Relaxed structures from a DFT study of interstitial H in amorphous In-Ga-Zn oxide (In:Ga:Zn = 2:2:1)

They can include metastable forms and reference structures, such as a clean host or a free molecule. Learned potentials proposed many of the starting structures, and made any amorphous part.

A periodic cell (Ga28HIn28O98Zn14, charge +1), relaxed in r2SCAN:
169
Lattice="12.8371 0 0 0 12.8371 0 0 0 12.8371" pbc="T T T"
O 6.801 9.449 0.093
O 0.273 12.779 0.337
Ga 7.766 0.598 0.402
O 6.13 1.458 0.397
O 4.687 11.509 0.398
O 2.531 4.982 0.537
Ga 11.531 11.857 0.524
O 9.171 1.72 0.592
Ga 11.144 8.731 0.622
In 5.689 3.507 0.667
O 6.618 6.604 0.662
Ga 1.304 9.85 0.763
Ga 2.532 3.148 1.029
In 0.994 6.364 1.047
In 8.272 10.6 1.146
O 9.276 4.966 1.165
O 9.405 8.825 1.186
O 12.326 10.169 1.217
O 1.998 8.267 1.265
O 12.384 4.719 1.423
O 3 1.022 1.48
O 11.923 7.389 1.621
In 5.55 8.111 1.647
Ga 1.418 0.056 1.785
Ga 7.675 5.636 1.805
O 2.177 11.162 1.777
O 10.295 11.962 1.832
Zn 10.808 5.841 1.854
O 7.435 12.352 1.914
Ga 4.016 11.092 2.074
In 9.239 2.996 2.19
O 7.047 3.908 2.178
O 4.217 3.427 2.32
O 11.236 2.414 2.518
O 1.541 3.013 2.673
O 4.263 6.684 2.787
O 7.246 9.426 2.775
O 4.42 9.454 2.845
Ga 12.604 3.548 2.863
In 4.359 1.334 3.123
O 0.316 0.184 3.214
O 1.206 6.471 3.193
Zn 12.281 10.546 3.163
In 10.914 0.469 3.312
O 7.707 6.679 3.267
In 2.668 8.075 3.255
In 8.985 8.289 3.328
H 2.027 3.503 3.391
Ga 4.159 4.977 3.431
O 4.68 12.061 3.502
Ga 7.456 0.186 3.634
O 8.974 1.252 3.713
O 6.307 1.69 3.749
O 10.851 9.175 3.661
O 10.492 6.318 3.817
In 12.292 7.575 3.913
O 0.819 9.335 3.88
Ga 6.859 3.474 4.117
O 8.752 3.921 4.078
In 6.04 10.144 4.335
O 5.651 4.809 4.509
O 12.613 4.116 4.607
O 2.786 4.413 4.572
O 11.448 11.617 4.573
Zn 6.57 6.48 4.827
O 7.426 11.639 4.849
O 3.421 1.217 4.948
Zn 1.223 5.498 4.95
Ga 9.777 5.2 5.102
In 0.378 0.048 5.349
O 5.886 8.171 5.264
O 2.796 8.413 5.316
Ga 10.521 10.085 5.323
O 11.266 1.319 5.423
Zn 9.117 2.317 5.443
O 9.036 8.818 5.489
O 0.386 6.992 5.732
Ga 1.294 9.591 5.686
O 1.854 11.476 5.747
In 3.902 12.278 5.914
In 2.719 2.861 5.974
O 7.084 3.047 5.994
Ga 12.136 2.977 6.028
O 0.898 1.933 6.13
O 8.166 5.937 6.066
O 10.327 3.78 6.198
Ga 4.375 8.554 6.174
O 4.737 10.409 6.156
O 12.031 9.423 6.259
Ga 9.091 7.484 6.725
O 9.819 11.27 6.703
Ga 10.566 0.209 6.794
O 8.723 0.909 6.788
O 10.649 6.465 6.835
O 5.839 0.054 6.857
Ga 6.078 1.823 6.974
In 7.711 11.798 7.024
O 4.334 2.411 7.39
O 12.382 12.275 7.364
In 7.418 4.521 7.544
In 12.412 7.616 7.51
O 2.494 4.249 7.627
O 1.499 9.585 7.562
O 12.515 3.804 7.715
Zn 11.359 10.488 7.846
O 4.209 8.2 7.976
O 6.756 10.148 7.981
Zn 1.433 11.539 7.96
O 5.569 5.352 8.079
O 3.379 12.2 8.145
In 10.77 4.777 8.217
O 10.825 1.307 8.315
Ga 4.227 4.125 8.269
O 6.821 2.558 8.525
O 8.743 7.79 8.464
In 4.74 10.472 8.597
Ga 1.156 3.527 8.747
Ga 2.463 8.469 8.669
In 8.833 1.694 8.836
O 8.985 4.017 8.792
O 1.253 7.135 8.793
O 11.65 8.93 9.011
Ga 7.563 9.039 9.167
O 8.234 12.308 9.238
Ga 11.882 0.131 9.307
In 3.584 1.175 9.323
Zn 5.097 6.858 9.33
O 1.585 1.855 9.388
O 11.632 6.205 9.514
O 10.8 11.446 9.492
O 0.601 11.87 9.812
O 3.165 9.677 9.871
O 4.239 3.406 9.952
O 6.367 8.029 10.146
In 10.225 7.739 10.152
O 1.142 4.519 10.311
Ga 0.509 6.276 10.26
O 5.341 0.937 10.53
O 8.751 9.524 10.519
O 5.513 10.947 10.504
Zn 6.76 12.426 10.462
In 6.395 2.769 10.577
O 3.706 6.396 10.557
Ga 9.292 11.339 10.646
In 12.227 10.164 10.72
Zn 2.325 11.171 10.748
O 8.309 1.795 10.825
O 11.701 1.058 10.933
O 2.783 0.153 11.199
In 3.035 4.593 11.342
In 0.886 1.09 11.394
O 8.995 6.563 11.351
Zn 10.089 1.969 11.667
O 10.668 3.809 11.659
O 11.47 8.43 11.707
O 1.166 6.927 11.817
Zn 2.951 7.759 11.792
O 1.207 10.037 11.811
O 6.936 4.199 11.942
Zn 8.979 4.711 11.897
In 7.466 7.75 11.916
O 10.694 11.074 11.98
Ga 5.259 10.111 12.088
O 8.052 11.976 12.084
In 4.335 0.651 12.5
O 3.902 2.883 12.512
Zn 12.281 3.681 12.551
O 1.065 2.695 12.699
O 4.341 8.657 12.701

A periodic cell (Ga28HIn28O98Zn14, charge +1), relaxed in HSE06:
169
Lattice="12.8371 0 0 0 12.8371 0 0 0 12.8371" pbc="T T T"
O 6.778 9.409 0.06
O 0.292 12.794 0.346
Ga 7.767 0.584 0.414
O 6.122 1.425 0.415
O 4.673 11.496 0.383
O 2.526 4.993 0.512
Ga 11.549 11.872 0.519
O 9.148 1.727 0.595
Ga 11.134 8.739 0.633
In 5.704 3.471 0.675
O 6.619 6.609 0.693
Ga 1.292 9.851 0.757
Ga 2.546 3.169 1.023
In 0.988 6.372 1.047
In 8.201 10.566 1.111
O 9.275 4.967 1.185
O 9.411 8.879 1.225
O 12.322 10.169 1.206
O 1.986 8.271 1.265
O 12.399 4.727 1.437
O 3.019 1.005 1.497
O 11.912 7.394 1.62
In 5.501 8.098 1.628
Ga 1.422 0.061 1.8
Ga 7.679 5.637 1.826
O 2.164 11.162 1.772
Zn 10.815 5.837 1.88
O 10.375 12.004 1.86
O 7.476 12.33 1.921
Ga 3.999 11.091 2.059
In 9.24 2.991 2.188
O 7.048 3.912 2.175
O 4.228 3.425 2.321
O 11.233 2.446 2.544
O 1.558 3.033 2.66
O 4.246 6.681 2.781
O 4.4 9.45 2.818
O 7.206 9.417 2.762
Ga 12.621 3.557 2.874
In 4.371 1.319 3.126
Zn 12.235 10.538 3.149
O 0.343 0.239 3.239
O 1.199 6.485 3.188
In 2.655 8.075 3.246
In 10.946 0.497 3.325
O 7.78 6.67 3.29
In 8.96 8.339 3.336
H 2.044 3.506 3.381
Ga 4.17 4.974 3.433
O 4.687 12.048 3.474
Ga 7.48 0.178 3.637
O 8.991 1.245 3.717
O 6.321 1.681 3.722
O 10.841 9.164 3.682
O 10.54 6.284 3.836
In 12.292 7.578 3.921
O 0.799 9.343 3.878
Ga 6.855 3.462 4.113
O 8.74 3.901 4.072
In 6.009 10.164 4.311
O 5.677 4.827 4.486
O 12.665 4.096 4.619
O 2.806 4.411 4.58
O 11.458 11.626 4.578
Zn 6.594 6.502 4.822
O 7.404 11.634 4.848
Zn 1.231 5.508 4.948
O 3.472 1.219 4.962
Ga 9.754 5.184 5.072
O 5.873 8.187 5.239
O 2.805 8.441 5.288
Ga 10.524 10.094 5.333
In 0.374 0.043 5.358
O 11.268 1.325 5.442
Zn 9.137 2.312 5.446
O 9.043 8.815 5.496
O 0.397 7.014 5.729
Ga 1.305 9.605 5.663
O 1.86 11.491 5.758
In 3.904 12.291 5.949
In 2.722 2.852 5.966
O 7.068 3.044 5.994
Ga 12.152 2.975 6.033
O 0.913 1.92 6.13
O 8.193 5.936 6.074
O 4.73 10.422 6.143
O 10.348 3.8 6.172
Ga 4.374 8.571 6.16
O 12.016 9.434 6.27
Ga 9.117 7.484 6.732
O 9.808 11.278 6.698
Ga 10.569 0.205 6.806
O 8.723 0.91 6.794
O 5.85 0.057 6.864
O 10.681 6.5 6.884
Ga 6.078 1.823 6.985
In 7.708 11.8 7.021
O 4.331 2.396 7.394
O 12.374 12.277 7.359
In 7.42 4.512 7.532
In 12.426 7.651 7.499
O 1.485 9.575 7.535
O 2.5 4.226 7.621
O 12.507 3.78 7.729
Zn 11.349 10.488 7.855
O 4.191 8.196 7.953
O 6.745 10.161 7.989
Zn 1.427 11.531 7.95
O 5.572 5.324 8.071
In 10.783 4.797 8.202
O 3.39 12.208 8.152
O 10.813 1.283 8.333
Ga 4.23 4.101 8.268
O 6.822 2.564 8.529
O 8.744 7.805 8.461
Ga 2.453 8.477 8.646
In 4.737 10.478 8.599
Ga 1.162 3.521 8.745
O 9.004 4.008 8.735
In 8.832 1.696 8.827
O 1.234 7.155 8.802
O 11.648 8.922 9.025
Ga 7.56 9.043 9.162
O 8.23 12.306 9.244
Ga 11.88 0.12 9.321
In 3.583 1.173 9.339
Zn 5.079 6.847 9.298
O 1.6 1.861 9.406
O 10.797 11.441 9.494
O 11.61 6.178 9.566
O 3.15 9.699 9.83
O 0.592 11.852 9.793
O 4.24 3.395 9.952
O 6.36 8.012 10.116
In 10.214 7.734 10.154
O 1.165 4.53 10.293
Ga 0.498 6.272 10.258
O 5.337 0.939 10.541
O 8.743 9.531 10.507
O 5.505 10.935 10.501
Zn 6.754 12.417 10.463
In 6.402 2.758 10.574
O 3.716 6.371 10.558
Ga 9.287 11.335 10.641
In 12.207 10.159 10.726
Zn 2.298 11.173 10.741
O 8.317 1.799 10.805
O 11.724 1.06 10.936
O 2.78 0.157 11.204
In 3.04 4.576 11.332
O 8.966 6.569 11.347
In 0.895 1.104 11.405
Zn 10.088 1.965 11.666
O 10.667 3.796 11.7
O 11.423 8.454 11.714
O 1.141 6.924 11.821
Zn 2.945 7.71 11.795
O 1.183 10.045 11.81
O 6.918 4.173 11.947
Zn 8.995 4.724 11.92
In 7.399 7.695 11.888
O 10.702 11.117 11.97
Ga 5.239 10.099 12.077
O 8.041 11.965 12.094
In 4.326 0.647 12.506
O 3.911 2.88 12.522
Zn 12.288 3.686 12.577
O 1.081 2.702 12.696
O 4.329 8.639 12.683

A periodic cell (Ga28HIn28O98Zn14, charge -1), relaxed in r2SCAN:
169
Lattice="12.8371 0 0 0 12.8371 0 0 0 12.8371" pbc="T T T"
O 6.254 1.539 0.148
O 6.84 9.481 0.108
Ga 7.833 0.629 0.36
O 4.73 11.498 0.405
O 0.314 0.092 0.48
O 9.241 1.737 0.595
O 2.523 4.996 0.638
Ga 11.607 11.916 0.589
In 5.698 3.52 0.687
O 6.669 6.648 0.674
Ga 11.184 8.755 0.653
Ga 1.338 9.967 0.819
Ga 2.561 3.121 1.073
In 0.994 6.385 1.073
O 9.306 4.972 1.186
O 1.993 8.324 1.247
O 9.422 8.833 1.166
O 12.337 10.196 1.25
In 8.325 10.649 1.16
O 3.216 0.984 1.329
O 12.444 4.657 1.416
O 11.926 7.373 1.629
In 5.569 8.139 1.647
Ga 7.704 5.654 1.808
O 2.181 11.27 1.817
O 10.23 11.934 1.791
Zn 10.882 5.768 1.895
O 7.412 12.399 1.867
Ga 1.475 0.359 2.05
Ga 3.999 11.172 2.092
In 9.23 3.007 2.207
O 7.053 3.94 2.16
O 1.349 2.411 2.329
O 4.15 3.445 2.371
O 11.176 2.39 2.622
Ga 12.708 3.371 2.778
O 4.28 6.712 2.785
O 4.424 9.488 2.815
O 7.276 9.464 2.784
In 4.185 1.329 3.205
O 1.222 6.536 3.199
In 2.694 8.112 3.23
Zn 12.298 10.663 3.234
O 0.051 12.69 3.19
In 10.773 0.424 3.335
O 7.742 6.692 3.276
In 9.008 8.306 3.302
Ga 4.116 4.999 3.446
O 6.244 1.722 3.546
Ga 7.346 0.21 3.599
H 2.397 0.457 3.569
O 4.756 12.026 3.575
O 8.885 1.266 3.724
O 10.865 9.192 3.668
O 10.503 6.313 3.814
In 12.298 7.615 3.93
O 0.812 9.384 3.911
Ga 6.794 3.442 4.097
O 8.688 3.92 4.098
In 6.025 10.184 4.32
O 12.714 4.047 4.499
O 5.666 4.839 4.468
O 2.877 4.566 4.738
O 11.21 11.632 4.687
Zn 6.565 6.498 4.805
Zn 1.216 5.484 4.902
O 7.391 11.693 4.86
Ga 9.738 5.208 5.074
O 5.896 8.198 5.248
In 0.354 0.037 5.305
O 4.015 1.429 5.272
O 2.832 8.442 5.299
O 11.305 1.318 5.429
Zn 9.099 2.328 5.446
Ga 10.455 10.058 5.369
O 8.998 8.795 5.479
O 0.369 6.965 5.728
Ga 1.367 9.629 5.673
O 1.884 11.52 5.737
Ga 12.19 2.967 5.938
In 3.926 12.3 5.935
O 0.99 1.913 6.017
In 2.775 2.926 5.986
O 6.989 2.988 5.979
O 10.369 3.79 6.116
O 8.138 5.927 6.08
Ga 4.4 8.552 6.194
O 4.728 10.412 6.212
O 11.977 9.405 6.284
Ga 9.065 7.474 6.732
Ga 10.585 0.164 6.774
O 8.768 0.907 6.765
O 10.633 6.477 6.806
O 9.778 11.222 6.819
O 5.854 0.015 7.026
Ga 5.957 1.81 7.002
In 7.72 11.813 7.051
O 12.405 12.258 7.334
In 7.366 4.476 7.532
In 12.408 7.63 7.496
O 1.508 9.608 7.535
O 4.292 2.434 7.585
O 12.529 3.77 7.642
O 2.484 4.277 7.668
Zn 11.368 10.484 7.874
O 4.218 8.167 7.983
O 6.771 10.14 8
Zn 1.44 11.569 7.955
In 10.792 4.773 8.137
O 5.563 5.357 8.141
O 3.362 12.218 8.145
O 10.845 1.279 8.305
Ga 4.189 4.17 8.387
O 6.824 2.552 8.536
O 8.776 7.83 8.471
Ga 2.482 8.498 8.649
In 4.759 10.531 8.579
Ga 1.137 3.511 8.735
O 9.01 4.005 8.699
In 8.848 1.699 8.808
O 1.262 7.18 8.781
O 11.702 8.943 9.047
Ga 7.579 9.051 9.197
Ga 11.918 0.157 9.32
In 3.565 1.208 9.328
O 8.265 12.322 9.253
O 1.541 1.836 9.363
O 11.641 6.224 9.447
Zn 5.088 6.86 9.421
O 10.839 11.464 9.513
O 3.18 9.717 9.833
O 0.619 11.878 9.81
O 4.209 3.426 10.048
Ga 0.512 6.313 10.228
In 10.263 7.758 10.155
O 6.412 8.012 10.181
O 1.085 4.558 10.254
Zn 6.775 12.414 10.443
O 5.357 0.921 10.474
O 8.786 9.546 10.539
O 5.544 10.925 10.507
In 6.431 2.741 10.633
O 3.67 6.352 10.602
Zn 2.355 11.189 10.745
Ga 9.342 11.37 10.668
O 8.395 1.843 10.807
In 12.259 10.196 10.756
O 11.749 1.088 10.941
O 2.818 0.167 11.171
In 2.925 4.536 11.41
O 9.047 6.58 11.362
In 0.922 1.07 11.462
Zn 10.157 2.017 11.668
O 10.717 3.865 11.659
O 11.487 8.463 11.728
O 1.151 6.903 11.823
O 6.985 4.227 11.946
Zn 8.993 4.716 11.911
Zn 2.953 7.718 11.856
O 1.236 10.099 11.85
In 7.547 7.795 11.95
O 10.773 11.158 12.004
Ga 5.285 10.109 12.104
O 8.097 11.989 12.066
O 1.257 2.883 12.402
Zn 12.402 3.766 12.43
In 4.408 0.644 12.467
O 3.96 2.952 12.554
O 4.385 8.628 12.682

A periodic cell (Ga28HIn28O98Zn14, charge -1), relaxed in HSE06:
169
Lattice="12.8371 0 0 0 12.8371 0 0 0 12.8371" pbc="T T T"
O 6.847 9.471 0.083
O 6.244 1.516 0.155
Ga 7.83 0.622 0.381
O 4.726 11.497 0.403
O 0.321 0.097 0.492
O 9.21 1.758 0.604
O 2.498 5.006 0.628
Ga 11.616 11.918 0.587
In 5.706 3.49 0.692
O 6.691 6.666 0.682
Ga 11.184 8.757 0.676
Ga 1.331 9.971 0.817
Ga 2.562 3.14 1.076
In 0.972 6.39 1.08
In 8.309 10.647 1.144
O 9.31 4.97 1.205
O 1.986 8.325 1.239
O 9.431 8.874 1.193
O 3.237 0.97 1.337
O 12.337 10.199 1.259
O 12.446 4.655 1.441
O 11.923 7.372 1.639
In 5.58 8.147 1.634
Ga 7.705 5.649 1.811
O 2.18 11.263 1.816
O 10.242 11.963 1.779
Zn 10.886 5.766 1.938
O 7.428 12.389 1.88
Ga 1.477 0.355 2.062
Ga 3.992 11.175 2.088
In 9.236 3.007 2.218
O 7.048 3.942 2.159
O 1.351 2.406 2.309
O 4.153 3.446 2.37
O 11.173 2.386 2.633
Ga 12.712 3.354 2.785
O 4.296 6.699 2.762
O 4.425 9.484 2.789
O 7.255 9.463 2.764
In 4.194 1.323 3.197
O 1.216 6.563 3.201
In 2.72 8.081 3.191
O 0.051 12.69 3.219
In 10.774 0.419 3.338
O 7.782 6.69 3.271
In 8.992 8.329 3.291
Zn 12.268 10.654 3.253
Ga 4.137 4.993 3.451
Ga 7.353 0.212 3.607
H 2.404 0.449 3.561
O 6.246 1.722 3.554
O 4.758 12.015 3.569
O 8.891 1.261 3.731
O 10.854 9.167 3.679
O 10.538 6.291 3.843
In 12.299 7.631 3.982
O 0.803 9.4 3.952
Ga 6.801 3.441 4.104
O 8.688 3.914 4.099
In 6.018 10.193 4.298
O 12.752 4.014 4.504
O 5.689 4.853 4.458
O 2.896 4.567 4.74
O 11.159 11.616 4.67
Zn 6.603 6.511 4.8
Zn 1.223 5.482 4.889
O 7.361 11.697 4.866
Ga 9.742 5.202 5.083
O 3.997 1.434 5.249
O 5.921 8.22 5.231
O 2.916 8.457 5.237
In 0.355 0.039 5.312
O 11.309 1.306 5.441
Zn 9.119 2.324 5.449
Ga 10.386 10.061 5.368
O 8.936 8.793 5.451
Ga 1.55 9.691 5.602
O 0.379 6.953 5.742
O 1.94 11.565 5.71
Ga 12.199 2.955 5.944
O 0.998 1.903 6.026
In 2.772 2.923 5.973
O 6.985 3.001 5.991
In 3.959 12.332 5.951
O 10.389 3.785 6.103
O 8.151 5.929 6.092
Ga 4.45 8.555 6.199
O 4.711 10.423 6.235
O 11.765 9.318 6.344
Ga 9.092 7.488 6.716
Ga 10.59 0.149 6.781
O 8.768 0.923 6.785
O 10.636 6.465 6.812
O 9.737 11.246 6.814
O 5.864 0.033 7.028
Ga 5.978 1.825 7.028
In 7.713 11.828 7.059
O 12.402 12.221 7.28
O 1.471 9.6 7.444
In 7.375 4.479 7.533
In 12.404 7.649 7.486
O 4.298 2.42 7.577
O 12.522 3.748 7.656
O 2.494 4.25 7.659
Zn 11.326 10.459 7.882
Zn 1.428 11.569 7.937
O 4.186 8.117 7.954
O 6.755 10.164 8.016
In 10.807 4.782 8.128
O 5.568 5.328 8.148
O 3.36 12.252 8.138
O 10.851 1.238 8.321
Ga 4.195 4.144 8.383
O 8.804 7.87 8.449
O 6.832 2.566 8.552
Ga 2.464 8.521 8.582
In 4.756 10.584 8.575
Ga 1.143 3.51 8.733
O 9.031 3.994 8.657
In 8.861 1.702 8.806
O 1.249 7.215 8.784
O 11.727 8.933 9.091
Ga 7.582 9.054 9.181
In 3.557 1.223 9.339
O 8.258 12.323 9.269
Ga 11.902 0.134 9.358
O 1.546 1.847 9.384
Zn 5.066 6.848 9.407
O 11.636 6.214 9.461
O 10.827 11.448 9.51
O 3.145 9.775 9.729
O 0.601 11.864 9.78
O 4.194 3.407 10.043
O 6.418 7.994 10.143
O 1.113 4.579 10.232
Ga 0.516 6.323 10.221
In 10.267 7.759 10.16
O 5.35 0.925 10.483
O 8.774 9.546 10.532
O 5.52 10.928 10.514
Zn 6.769 12.408 10.458
In 6.443 2.725 10.638
O 3.691 6.323 10.637
Zn 2.328 11.2 10.729
Ga 9.335 11.362 10.669
O 8.405 1.847 10.791
In 12.25 10.182 10.767
O 11.759 1.079 10.962
O 2.806 0.176 11.176
O 9.026 6.589 11.343
In 2.922 4.516 11.409
In 0.924 1.089 11.479
Zn 10.151 2.018 11.68
O 10.716 3.858 11.685
O 11.453 8.475 11.75
O 1.132 6.9 11.829
Zn 9.005 4.733 11.929
Zn 2.963 7.657 11.896
In 7.51 7.777 11.916
O 1.222 10.12 11.852
O 6.975 4.202 11.954
O 10.79 11.185 11.988
Ga 5.284 10.113 12.111
O 8.1 11.989 12.081
O 1.257 2.897 12.397
In 4.397 0.641 12.469
Zn 12.398 3.777 12.462
O 3.96 2.961 12.567
O 4.396 8.621 12.675

A periodic cell (Ga28HIn28O98Zn14, charge +1), relaxed in r2SCAN:
169
Lattice="12.8371 0 0 0 12.8371 0 0 0 12.8371" pbc="T T T"
O 6.818 9.481 0.101
O 6.175 1.505 0.309
O 0.29 0.086 0.391
Ga 7.805 0.637 0.382
O 4.716 11.491 0.404
H 0.753 2.386 0.482
Ga 11.571 11.917 0.547
O 9.19 1.781 0.567
O 2.488 5.012 0.56
Ga 11.162 8.784 0.65
In 5.736 3.522 0.676
O 6.672 6.643 0.688
Ga 1.32 9.938 0.794
In 0.976 6.441 1.037
In 8.276 10.648 1.15
O 9.32 4.966 1.155
O 9.412 8.875 1.179
O 12.334 10.223 1.241
Ga 2.731 3.324 1.256
O 1.997 8.328 1.252
O 12.432 4.69 1.371
O 3.259 0.809 1.56
O 11.916 7.4 1.618
In 5.562 8.15 1.645
Ga 7.732 5.665 1.813
O 2.148 11.252 1.804
O 10.284 12.016 1.813
Ga 1.458 0.273 1.859
Zn 10.859 5.808 1.903
O 7.437 12.411 1.908
O 1.368 2.454 2.149
Ga 3.98 11.178 2.086
In 9.277 3.01 2.202
O 7.075 3.94 2.18
O 4.249 3.486 2.415
O 11.251 2.397 2.529
Ga 12.736 3.421 2.762
O 4.287 6.722 2.787
O 4.402 9.497 2.81
O 7.245 9.456 2.775
In 4.427 1.309 3.203
O 1.227 6.512 3.167
In 2.688 8.119 3.241
Zn 12.379 10.659 3.205
O 0.297 0.005 3.252
In 10.914 0.466 3.333
O 7.816 6.687 3.288
In 9.005 8.354 3.31
Ga 4.197 5.06 3.536
Ga 7.495 0.2 3.646
O 10.883 9.212 3.644
O 4.728 12.016 3.587
O 8.995 1.28 3.724
O 6.356 1.72 3.75
O 10.573 6.296 3.828
In 12.314 7.619 3.911
O 0.844 9.367 3.898
Ga 6.897 3.508 4.127
O 8.775 3.941 4.086
In 6.009 10.199 4.312
O 12.8 3.99 4.506
O 5.737 4.874 4.523
O 11.393 11.635 4.632
O 2.899 4.555 4.723
Zn 6.647 6.547 4.826
O 7.453 11.646 4.846
Zn 1.245 5.501 4.894
O 3.426 1.223 4.979
Ga 9.8 5.225 5.103
O 5.897 8.214 5.234
O 2.817 8.423 5.318
Ga 10.53 10.081 5.324
In 0.38 0.049 5.392
O 11.298 1.321 5.425
Zn 9.148 2.343 5.455
O 9.064 8.809 5.485
O 0.388 6.973 5.71
Ga 1.326 9.599 5.7
O 1.863 11.484 5.781
In 2.717 2.907 5.951
Ga 12.19 2.981 5.99
O 7.093 3.053 6.001
In 3.903 12.281 5.954
O 10.404 3.795 6.148
O 8.193 5.95 6.083
O 0.932 1.916 6.176
Ga 4.397 8.555 6.176
O 4.738 10.411 6.213
O 12.041 9.41 6.262
Ga 9.123 7.493 6.739
O 9.812 11.247 6.733
Ga 10.551 0.187 6.756
O 8.718 0.905 6.757
O 10.669 6.46 6.847
O 5.845 0.06 6.861
Ga 6.077 1.831 6.978
In 7.713 11.791 7.024
O 4.333 2.412 7.402
O 12.38 12.251 7.385
In 7.407 4.53 7.54
In 12.437 7.602 7.494
O 1.515 9.584 7.578
O 12.538 3.807 7.698
O 2.503 4.245 7.667
Zn 11.352 10.448 7.849
O 4.233 8.186 7.979
O 6.78 10.144 7.995
Zn 1.438 11.539 7.98
O 5.573 5.339 8.125
In 10.793 4.763 8.218
O 3.384 12.183 8.178
O 10.805 1.296 8.274
Ga 4.227 4.112 8.305
O 6.816 2.557 8.531
O 8.791 7.821 8.475
In 4.756 10.444 8.597
O 8.998 3.996 8.733
Ga 2.484 8.45 8.659
In 8.825 1.69 8.818
Ga 1.162 3.517 8.752
O 1.284 7.107 8.761
O 11.706 8.912 9.029
Ga 7.593 9.045 9.183
O 8.25 12.311 9.244
Ga 11.83 0.105 9.261
In 3.596 1.169 9.324
O 1.596 1.845 9.381
Zn 5.119 6.851 9.369
O 11.652 6.196 9.521
O 10.801 11.4 9.491
O 0.604 11.914 9.838
O 3.176 9.63 9.896
O 4.233 3.383 9.996
Ga 0.538 6.283 10.236
In 10.263 7.742 10.167
O 6.394 8.031 10.156
O 1.131 4.514 10.326
O 5.342 0.922 10.533
O 5.511 10.943 10.503
Zn 6.768 12.415 10.455
In 6.398 2.748 10.588
O 3.71 6.367 10.572
O 8.766 9.532 10.552
In 12.242 10.174 10.74
Ga 9.313 11.348 10.669
O 8.304 1.795 10.813
Zn 2.383 11.155 10.751
O 11.639 1.018 10.893
O 2.802 0.148 11.21
In 0.842 0.954 11.271
In 3.022 4.576 11.364
O 9.009 6.588 11.357
O 10.571 3.856 11.479
Zn 10.091 1.984 11.632
O 11.483 8.456 11.734
O 1.182 6.94 11.799
Zn 2.968 7.774 11.775
O 1.211 10.107 11.836
O 6.91 4.232 11.916
Zn 8.908 4.733 11.868
In 7.509 7.8 11.934
O 10.739 11.127 11.993
Ga 5.269 10.108 12.093
O 8.072 11.994 12.089
O 0.862 2.746 12.414
Zn 12.15 3.917 12.396
In 4.363 0.631 12.518
O 3.864 2.905 12.621
O 4.379 8.628 12.679
